Relaxed structures from a DFT study of Al(CH3)F2 adsorbed on Al-terminated RuAl(100)

They can include metastable forms and reference structures, such as a clean host or a free molecule. Learned potentials proposed many of the starting structures, and made any amorphous part.

A slab (Al49CF2H3Ru36), relaxed in rev-vdW-DF2 with the first 48 atoms held:
91
Lattice="10.7907 0 0 -4.1503 9.9606 0 0 0 25" pbc="T T F"
Al 0 0 6
Al 4.15 0.83 6
Al 8.3 1.66 6
Al 1.66 2.49 6
Al 5.81 3.32 6
Al -0.83 4.15 6
Al 3.32 4.98 6
Al 7.471 5.81 6
Al 0.83 6.64 6
Al 4.98 7.471 6
Al -1.66 8.3 6
Al 2.49 9.131 6
Ru 2.075 0.415 7.496
Ru 6.225 1.245 7.496
Ru -0.415 2.075 7.496
Ru 3.735 2.905 7.496
Ru 7.886 3.735 7.496
Ru 1.245 4.565 7.496
Ru 5.395 5.395 7.496
Ru -1.245 6.225 7.496
Ru 2.905 7.056 7.496
Ru 7.055 7.886 7.496
Ru 0.415 8.716 7.496
Ru 4.565 9.546 7.496
Al 0 0 8.993
Al 4.15 0.83 8.993
Al 8.3 1.66 8.993
Al 1.66 2.49 8.993
Al 5.81 3.32 8.993
Al -0.83 4.15 8.993
Al 3.32 4.98 8.993
Al 7.471 5.81 8.993
Al 0.83 6.64 8.993
Al 4.98 7.471 8.993
Al -1.66 8.3 8.993
Al 2.49 9.131 8.993
Ru 2.075 0.415 10.489
Ru 6.225 1.245 10.489
Ru -0.415 2.075 10.489
Ru 3.735 2.905 10.489
Ru 7.886 3.735 10.489
Ru 1.245 4.565 10.489
Ru 5.395 5.395 10.489
Ru -1.245 6.225 10.489
Ru 2.905 7.056 10.489
Ru 7.055 7.886 10.489
Ru 0.415 8.716 10.489
Ru 4.565 9.546 10.489
Al 10.777 0.001 11.956
Al 4.184 0.839 11.988
Al 8.271 1.659 12.01
Al 1.667 2.495 11.959
Al 5.821 3.293 12.01
Al -0.839 4.143 11.964
Al 3.327 4.968 11.956
Al 7.467 5.799 11.964
Al 0.83 6.639 11.952
Al 4.982 7.479 11.959
Al -1.661 8.3 11.952
Al 2.486 9.165 11.988
Ru 2.058 0.409 13.487
Ru -0.399 2.078 13.523
Ru 3.753 2.904 13.524
Ru 7.875 3.719 13.544
Ru 1.245 4.568 13.513
Ru 5.392 5.411 13.523
Ru -1.242 6.23 13.492
Ru 2.907 7.037 13.486
Ru 7.058 7.886 13.513
Ru 0.415 8.715 13.505
Ru 4.558 9.562 13.524
Ru 6.232 1.255 13.957
Al 4.02 0.797 14.803
Al 1.675 2.498 14.776
Al -0.838 4.167 14.77
Al 3.309 4.974 14.775
Al 7.489 5.81 14.77
Al 0.822 6.64 14.776
Al 4.981 7.487 14.776
Al -1.657 8.293 14.776
Al 2.51 8.997 14.803
Al 6.639 9.949 14.775
Al 8.467 1.695 14.94
Al 5.778 3.487 14.94
Al 6.316 1.38 16.545
F 8.124 1.632 16.787
F 5.852 3.146 16.787
H 4.532 0.302 18.088
C 5.633 0.36 18.076
H 1.856 9.283 18.095
H 5.948 0.839 19.019

A slab (Al49CF2H3Ru36), relaxed in rev-vdW-DF2 with the first 48 atoms held:
91
Lattice="10.7907 0 0 -4.1503 9.9606 0 0 0 25" pbc="T T F"
Al 0 0 6
Al 4.15 0.83 6
Al 8.3 1.66 6
Al 1.66 2.49 6
Al 5.81 3.32 6
Al -0.83 4.15 6
Al 3.32 4.98 6
Al 7.471 5.81 6
Al 0.83 6.64 6
Al 4.98 7.471 6
Al -1.66 8.3 6
Al 2.49 9.131 6
Ru 2.075 0.415 7.496
Ru 6.225 1.245 7.496
Ru -0.415 2.075 7.496
Ru 3.735 2.905 7.496
Ru 7.886 3.735 7.496
Ru 1.245 4.565 7.496
Ru 5.395 5.395 7.496
Ru -1.245 6.225 7.496
Ru 2.905 7.056 7.496
Ru 7.055 7.886 7.496
Ru 0.415 8.716 7.496
Ru 4.565 9.546 7.496
Al 0 0 8.993
Al 4.15 0.83 8.993
Al 8.3 1.66 8.993
Al 1.66 2.49 8.993
Al 5.81 3.32 8.993
Al -0.83 4.15 8.993
Al 3.32 4.98 8.993
Al 7.471 5.81 8.993
Al 0.83 6.64 8.993
Al 4.98 7.471 8.993
Al -1.66 8.3 8.993
Al 2.49 9.131 8.993
Ru 2.075 0.415 10.489
Ru 6.225 1.245 10.489
Ru -0.415 2.075 10.489
Ru 3.735 2.905 10.489
Ru 7.886 3.735 10.489
Ru 1.245 4.565 10.489
Ru 5.395 5.395 10.489
Ru -1.245 6.225 10.489
Ru 2.905 7.056 10.489
Ru 7.055 7.886 10.489
Ru 0.415 8.716 10.489
Ru 4.565 9.546 10.489
Al 0.029 0.009 12.009
Al 4.117 0.83 11.988
Al 8.322 1.665 11.961
Al 1.665 2.461 12.009
Al 5.802 3.32 11.958
Al -0.826 4.134 11.963
Al 3.317 4.974 11.959
Al 7.471 5.817 11.959
Al 0.827 6.639 11.954
Al 4.986 7.475 11.959
Al -1.672 8.331 11.989
Al 2.486 9.131 11.951
Ru 6.246 1.252 13.489
Ru 3.722 2.903 13.533
Ru 7.877 3.741 13.515
Ru 1.242 4.577 13.518
Ru 5.397 5.395 13.495
Ru -1.244 6.21 13.5
Ru 2.9 7.059 13.501
Ru 7.055 7.897 13.529
Ru 0.41 8.716 13.5
Ru 4.547 9.542 13.513
Ru -0.391 2.062 13.55
Ru 2.063 0.426 13.938
Al 4.282 0.845 14.8
Al 8.312 1.675 14.771
Al 5.799 3.325 14.777
Al -0.841 4.134 14.772
Al 3.333 4.997 14.767
Al 7.46 5.82 14.779
Al 0.834 6.648 14.778
Al 4.972 7.454 14.769
Al -1.628 8.184 14.82
Al 2.481 9.125 14.775
Al 1.645 2.654 14.949
Al 6.467 9.907 14.926
Al 1.892 0.585 16.487
F 0.167 0.021 16.768
H 1.491 3.496 17.034
C 1.783 2.467 17.312
F -1.326 9.636 17.568
H 2.77 2.567 17.794
H 1.039 2.191 18.082
